Relaxed structures from a DFT study of N on O's site in HfO2 (P21/c); at a 4-fold site of O

They can include metastable forms, forms that only their symmetry keeps from distorting, and reference structures, such as a clean host or a free molecule. Many lattices were held, and may come from another functional. Learned potentials proposed many of the starting structures, and made any amorphous part.

A supercell with the defect (32 Hf, 1 N and 63 O atoms, charge -1), relaxed in r2SCAN:
96
Lattice="1.7293 0 -10.4475 9.3624 0 5.2101 -5.1136 -10.3633 0.0068" pbc="T T T"
O -1.321 -8.624 -9.632
Hf 0.409 -2.369 -9.361
Hf -2.493 -10.147 -8.925
O -0.766 -6.044 -8.651
O 4.357 -0.849 -8.664
O 1.05 -9.026 -7.946
O 1.036 -3.838 -7.936
O 1.563 -1.334 -7.78
O 1.541 -6.52 -7.723
O -1.746 -9.503 -7.025
O 3.352 -4.333 -7.017
Hf 5.071 -5.394 -6.757
Hf 5.089 -0.222 -6.754
Hf -0.023 -5.4 -6.746
Hf 2.184 -7.996 -6.307
Hf 2.148 -2.753 -6.279
Hf 7.3 -2.809 -6.317
O 3.938 -1.747 -6.054
O -1.196 -6.91 -6.034
O 3.915 -6.922 -6.042
O 0.62 -9.117 -5.33
O 5.733 -9.109 -5.345
O 0.61 -3.966 -5.323
O 5.737 -3.931 -5.342
O 1.117 -6.457 -5.109
O 6.221 -6.439 -5.121
O 6.234 -1.258 -5.117
N 1.105 -1.25 -5.142
O -2.182 -8.643 -4.42
O 2.935 -8.646 -4.413
O 2.945 -3.472 -4.409
O 8.044 -3.46 -4.425
Hf -0.424 -2.343 -4.163
Hf -0.464 -7.564 -4.136
Hf 4.659 -7.56 -4.143
Hf 4.653 -2.373 -4.145
Hf -3.383 -10.177 -3.735
Hf 1.766 -10.155 -3.68
Hf 1.754 -4.965 -3.703
Hf 6.869 -4.966 -3.71
O 3.48 -6.056 -3.425
O -1.631 -6.049 -3.419
O 3.492 -0.857 -3.432
O 8.592 -0.879 -3.425
O 0.184 -9.028 -2.72
O 5.311 -9.029 -2.733
O 5.298 -3.852 -2.732
O 0.195 -3.844 -2.719
O 0.679 -6.52 -2.499
O 5.793 -6.519 -2.511
O 0.672 -1.332 -2.481
O 5.785 -1.34 -2.511
O -2.621 -9.507 -1.781
O 2.494 -9.499 -1.789
O 2.497 -4.323 -1.801
O 7.608 -4.326 -1.816
Hf -0.883 -5.396 -1.526
Hf 4.222 -5.399 -1.531
Hf 4.211 -0.216 -1.537
Hf 9.371 -0.238 -1.508
Hf 1.329 -7.995 -1.085
Hf 6.439 -7.993 -1.098
Hf 1.318 -2.809 -1.092
Hf 6.432 -2.813 -1.092
O -2.063 -6.907 -0.815
O 3.043 -6.898 -0.81
O 3.048 -1.737 -0.823
O 8.107 -1.712 -0.835
O -0.245 -9.105 -0.11
O 4.85 -9.045 -0.13
O -0.249 -3.923 -0.107
O 4.845 -3.924 -0.115
O 0.243 -6.428 0.114
O 5.368 -6.42 0.098
O 0.247 -1.253 0.097
O 5.348 -1.253 0.105
O 2.061 -8.625 0.82
O 7.174 -3.468 0.782
O 2.057 -3.443 0.814
Hf -1.32 -7.553 1.083
Hf 3.8 -7.552 1.081
Hf 3.789 -2.373 1.079
Hf 0.893 -10.147 1.523
Hf 0.891 -4.952 1.544
Hf 6.011 -4.954 1.513
O 2.617 -6.035 1.791
O 7.719 -0.865 1.795
O 4.424 -9.032 2.489
O 4.436 -3.844 2.496
O 4.926 -6.521 2.712
O 4.927 -1.337 2.716
O 1.625 -9.505 3.424
O 6.751 -4.316 3.413
Hf 8.472 -0.22 3.68
Hf 5.575 -7.997 4.118
O 7.293 -1.726 4.404

A supercell with the defect (32 Hf, 1 N and 63 O atoms, charge -1), relaxed in HSE06:
96
Lattice="1.7293 0 -10.4475 9.3624 0 5.2101 -5.1136 -10.3633 0.0068" pbc="T T T"
O -1.309 -8.643 -9.651
Hf 0.406 -2.369 -9.361
Hf -2.488 -10.146 -8.925
O -0.778 -6.063 -8.631
O 4.345 -0.868 -8.645
O 1.062 -9.027 -7.954
O 1.046 -3.84 -7.943
O 1.552 -1.332 -7.773
O 1.53 -6.518 -7.714
O -1.735 -9.486 -7.043
O 3.365 -4.314 -7.037
Hf 5.067 -5.395 -6.757
Hf 5.085 -0.222 -6.753
Hf -0.027 -5.4 -6.745
Hf 2.188 -7.996 -6.306
Hf 2.15 -2.751 -6.276
Hf 7.306 -2.81 -6.317
O -1.209 -6.891 -6.014
O 3.902 -6.902 -6.021
O 3.928 -1.729 -6.035
O 5.745 -9.107 -5.353
O 5.749 -3.928 -5.35
O 0.631 -9.115 -5.339
O 0.621 -3.966 -5.331
O 1.105 -6.46 -5.1
O 6.21 -6.441 -5.111
N 1.095 -1.252 -5.138
O 6.223 -1.261 -5.109
O -2.171 -8.661 -4.44
O 2.947 -8.665 -4.432
O 2.955 -3.488 -4.428
O 8.057 -3.478 -4.445
Hf -0.428 -2.341 -4.164
Hf -0.469 -7.564 -4.136
Hf 4.655 -7.558 -4.142
Hf 4.649 -2.373 -4.144
Hf -3.379 -10.179 -3.738
Hf 1.772 -10.155 -3.679
Hf 1.758 -4.964 -3.703
Hf 6.874 -4.965 -3.711
O -1.643 -6.067 -3.4
O 3.468 -6.074 -3.407
O 3.48 -0.876 -3.415
O 8.58 -0.899 -3.404
O 0.195 -9.03 -2.729
O 5.322 -9.03 -2.741
O 5.308 -3.855 -2.741
O 0.207 -3.846 -2.727
O 0.668 -6.519 -2.491
O 5.782 -6.516 -2.502
O 0.662 -1.331 -2.475
O 5.774 -1.338 -2.503
O -2.609 -9.488 -1.801
O 2.505 -9.482 -1.808
O 2.509 -4.305 -1.82
O 7.62 -4.307 -1.835
Hf -0.888 -5.397 -1.525
Hf 4.218 -5.4 -1.531
Hf 4.206 -0.216 -1.538
Hf 9.367 -0.241 -1.505
Hf 1.334 -7.996 -1.086
Hf 6.443 -7.994 -1.098
Hf 1.322 -2.81 -1.093
Hf 6.437 -2.814 -1.093
O -2.075 -6.889 -0.795
O 3.032 -6.881 -0.792
O 3.036 -1.719 -0.804
O 8.093 -1.693 -0.814
O -0.234 -9.103 -0.119
O 4.86 -9.044 -0.138
O -0.238 -3.921 -0.115
O 4.856 -3.921 -0.124
O 0.232 -6.429 0.123
O 5.355 -6.421 0.107
O 0.236 -1.254 0.104
O 5.336 -1.254 0.114
O 2.072 -8.643 0.8
O 2.069 -3.462 0.795
O 7.185 -3.487 0.763
Hf -1.325 -7.551 1.084
Hf 3.796 -7.552 1.081
Hf 3.784 -2.372 1.079
Hf 0.898 -10.146 1.522
Hf 0.896 -4.95 1.545
Hf 6.016 -4.953 1.513
O 2.605 -6.054 1.81
O 7.709 -0.88 1.812
O 4.435 -9.035 2.48
O 4.448 -3.846 2.488
O 4.914 -6.52 2.721
O 4.917 -1.334 2.724
O 1.637 -9.486 3.405
O 6.763 -4.298 3.394
Hf 8.468 -0.22 3.68
Hf 5.58 -7.999 4.117
O 7.281 -1.707 4.423

A supercell with the defect (32 Hf, 1 N and 63 O atoms, charge -1), relaxed in PBEsol:
96
Lattice="1.7293 0 -10.4475 9.3624 0 5.2101 -5.1136 -10.3633 0.0068" pbc="T T T"
O -1.319 -8.624 -9.634
Hf 0.411 -2.364 -9.361
Hf -2.494 -10.141 -8.926
O 4.355 -0.85 -8.662
O -0.768 -6.044 -8.649
O 1.051 -9.025 -7.944
O 1.036 -3.836 -7.933
O 1.562 -1.334 -7.78
O 1.541 -6.521 -7.725
O -1.743 -9.502 -7.027
O 3.354 -4.332 -7.018
Hf 5.073 -5.399 -6.757
Hf 5.092 -0.227 -6.753
Hf -0.02 -5.405 -6.745
Hf 2.182 -8.001 -6.307
Hf 2.144 -2.757 -6.279
Hf 7.298 -2.814 -6.317
O 3.935 -1.746 -6.053
O -1.199 -6.91 -6.032
O 3.913 -6.922 -6.04
O 0.62 -9.118 -5.328
O 5.734 -9.109 -5.343
O 0.609 -3.966 -5.321
O 5.737 -3.931 -5.34
O 1.115 -6.456 -5.111
O 6.221 -6.438 -5.123
N 1.107 -1.251 -5.143
O 6.233 -1.257 -5.119
O -2.18 -8.644 -4.422
O 2.937 -8.646 -4.415
O 2.947 -3.472 -4.41
O 8.047 -3.46 -4.427
Hf -0.421 -2.338 -4.163
Hf -0.463 -7.56 -4.136
Hf 4.661 -7.555 -4.142
Hf 4.654 -2.368 -4.144
Hf -3.386 -10.173 -3.736
Hf 1.764 -10.15 -3.68
Hf 1.752 -4.961 -3.703
Hf 6.867 -4.961 -3.711
O 3.478 -6.056 -3.424
O -1.633 -6.049 -3.418
O 3.489 -0.857 -3.432
O 8.589 -0.879 -3.423
O 0.184 -9.027 -2.718
O 5.311 -9.028 -2.731
O 5.298 -3.852 -2.731
O 0.196 -3.843 -2.718
O 0.678 -6.522 -2.502
O 5.793 -6.52 -2.513
O 0.672 -1.334 -2.484
O 5.784 -1.341 -2.513
O -2.62 -9.508 -1.784
O 2.496 -9.5 -1.791
O 2.499 -4.323 -1.803
O 7.61 -4.326 -1.818
Hf -0.881 -5.401 -1.525
Hf 4.225 -5.404 -1.531
Hf 4.213 -0.221 -1.537
Hf 9.374 -0.244 -1.507
Hf 1.327 -8 -1.086
Hf 6.437 -7.998 -1.098
Hf 1.316 -2.815 -1.093
Hf 6.431 -2.818 -1.093
O -2.065 -6.907 -0.814
O 3.041 -6.898 -0.809
O 3.046 -1.737 -0.821
O 8.104 -1.71 -0.832
O -0.245 -9.106 -0.109
O 4.85 -9.049 -0.128
O -0.248 -3.924 -0.105
O 4.846 -3.925 -0.113
O 0.243 -6.427 0.113
O 5.367 -6.42 0.097
O 0.247 -1.252 0.095
O 5.347 -1.252 0.103
O 2.062 -8.624 0.818
O 7.177 -3.468 0.78
O 2.059 -3.443 0.813
Hf -1.318 -7.547 1.084
Hf 3.802 -7.547 1.082
Hf 3.791 -2.368 1.08
Hf 0.891 -10.142 1.522
Hf 0.889 -4.946 1.544
Hf 6.009 -4.949 1.512
O 2.614 -6.035 1.792
O 7.718 -0.865 1.796
O 4.424 -9.031 2.491
O 4.437 -3.843 2.498
O 4.925 -6.521 2.71
O 4.927 -1.337 2.714
O 1.627 -9.505 3.422
O 6.753 -4.316 3.411
Hf 8.474 -0.225 3.681
Hf 5.573 -8.002 4.117
O 7.291 -1.725 4.405

A supercell with the defect (32 Hf, 1 N and 63 O atoms, charge -1), relaxed in RPBE:
96
Lattice="1.7293 0 -10.4475 9.3624 0 5.2101 -5.1136 -10.3633 0.0068" pbc="T T T"
O -1.345 -8.585 -9.596
Hf 0.413 -2.369 -9.363
Hf -2.495 -10.145 -8.925
O -0.74 -6.005 -8.688
O 4.381 -0.812 -8.7
O 1.034 -9.021 -7.934
O 1.02 -3.831 -7.924
O 1.579 -1.339 -7.788
O 1.557 -6.525 -7.734
O -1.768 -9.539 -6.991
O 3.326 -4.37 -6.98
Hf 5.074 -5.394 -6.758
Hf 5.093 -0.222 -6.754
Hf -0.019 -5.4 -6.747
Hf 2.181 -7.996 -6.306
Hf 2.145 -2.752 -6.279
Hf 7.297 -2.81 -6.315
O 3.939 -6.96 -6.079
O -1.171 -6.949 -6.071
O 3.959 -1.782 -6.09
O 0.605 -9.121 -5.318
O 5.719 -9.113 -5.335
O 0.593 -3.968 -5.313
O 5.721 -3.935 -5.33
O 1.131 -6.45 -5.121
O 6.237 -6.434 -5.133
O 6.249 -1.253 -5.128
N 1.118 -1.246 -5.149
O -2.206 -8.606 -4.384
O 2.911 -8.607 -4.377
O 2.923 -3.437 -4.372
O 8.02 -3.421 -4.388
Hf -0.417 -2.342 -4.166
Hf -0.461 -7.564 -4.137
Hf 4.664 -7.56 -4.144
Hf 4.656 -2.372 -4.145
Hf -3.388 -10.178 -3.735
Hf 1.763 -10.154 -3.678
Hf 1.75 -4.966 -3.702
Hf 6.866 -4.966 -3.709
O -1.607 -6.012 -3.456
O 3.503 -6.02 -3.461
O 3.514 -0.82 -3.468
O 8.617 -0.839 -3.463
O 0.168 -9.023 -2.708
O 5.296 -9.025 -2.723
O 0.179 -3.839 -2.71
O 5.282 -3.847 -2.721
O 0.695 -6.526 -2.511
O 5.809 -6.524 -2.522
O 0.687 -1.337 -2.492
O 5.8 -1.345 -2.521
O 2.471 -9.537 -1.752
O 2.473 -4.361 -1.765
O 7.583 -4.365 -1.779
O -2.647 -9.546 -1.744
Hf -0.879 -5.397 -1.527
Hf 4.226 -5.4 -1.533
Hf 4.214 -0.216 -1.538
Hf 9.377 -0.239 -1.509
Hf 1.325 -7.996 -1.084
Hf 6.435 -7.993 -1.097
Hf 1.315 -2.811 -1.091
Hf 6.428 -2.815 -1.09
O -2.038 -6.945 -0.852
O 3.073 -1.776 -0.859
O 8.134 -1.751 -0.875
O 3.066 -6.934 -0.846
O -0.261 -9.11 -0.099
O 4.836 -9.053 -0.121
O -0.264 -3.929 -0.096
O 4.829 -3.931 -0.103
O 0.26 -6.424 0.104
O 5.384 -6.418 0.087
O 0.262 -1.248 0.087
O 5.363 -1.249 0.094
O 7.151 -3.429 0.819
O 2.036 -8.587 0.857
O 2.033 -3.406 0.851
Hf -1.316 -7.552 1.082
Hf 3.802 -7.55 1.081
Hf 3.792 -2.373 1.079
Hf 0.889 -10.147 1.524
Hf 0.886 -4.951 1.546
Hf 6.008 -4.953 1.514
O 2.64 -5.996 1.755
O 7.741 -0.83 1.759
O 4.408 -9.027 2.499
O 4.421 -3.839 2.508
O 4.941 -6.524 2.701
O 4.943 -1.341 2.705
O 6.727 -4.354 3.449
O 1.6 -9.544 3.461
Hf 8.475 -0.22 3.679
Hf 5.571 -7.997 4.118
O 7.317 -1.764 4.367
